Relaxed surfaces of PdAuRe2N4 (P-6m2)

Miller indices refer to the conventional cell with roughly a = 2.8 Å, c = 13.1 Å. A slab's termination, or an adsorbate's site, needn't be the most stable one. Unless it was free, the lattice is the bulk crystal's, which may come from another functional.

A (0001) slab with N4PdRe2 beyond the crystal's formula (AuN8Pd2Re4), relaxed in r2SCAN:
15
Lattice="2.8384 0 0 -1.4192 2.4581 0 0 0 36.5431" pbc="T T F"
N 0 0 7.332
Re 0 1.639 8.477
N 0 0 9.725
Pd 0 0 11.713
N 0 0 13.739
Re 0 1.639 14.966
N 0 0 16.189
Au 0 0 18.272
N 0 0 20.354
Re 0 1.639 21.577
N 0 0 22.804
Pd 0 0 24.83
N 0 0 26.818
Re 0 1.639 28.066
N 0 0 29.211

A (0001) slab with N6Pd2Re4 beyond the crystal's formula (Au2N14Pd4Re8), relaxed in r2SCAN:
28
Lattice="2.8384 0 0 0 4.9163 0 0 0 36.5431" pbc="T T F"
N 0 4.89 7.341
Re 0 1.596 8.466
Re 1.419 4.081 8.499
N 1.419 2.435 9.69
N 0 0.013 9.754
Pd 0 0.015 11.729
Pd 1.419 2.46 11.701
N 0 0.01 13.741
N 1.419 2.471 13.731
Re 0 1.651 14.96
Re 1.419 4.107 14.964
N 0 0.012 16.186
N 1.419 2.469 16.184
Au 0 0.012 18.272
Au 1.419 2.47 18.272
N 0 0.012 20.357
N 1.419 2.469 20.359
Re 0 1.651 21.583
Re 1.419 4.107 21.579
N 0 0.01 22.803
N 1.419 2.471 22.812
Pd 0 0.015 24.814
Pd 1.419 2.46 24.842
N 0 0.013 26.789
N 1.419 2.435 26.853
Re 1.419 4.081 28.044
Re 0 1.596 28.077
N 0 4.89 29.202

A (0001) slab with AuN4Re2 beyond the crystal's formula (Au2N8PdRe4), relaxed in r2SCAN:
15
Lattice="2.8384 0 0 -1.4192 2.4581 0 0 0 36.6921" pbc="T T F"
N 0 0 7.336
Re 0 1.639 8.486
N 0 0 9.736
Au 0 0 11.798
N 0 0 13.882
Re 0 1.639 15.106
N 0 0 16.333
Pd 0 0 18.346
N 0 0 20.359
Re 0 1.639 21.587
N 0 0 22.81
Au 0 0 24.894
N 0 0 26.956
Re 0 1.639 28.206
N 0 0 29.356
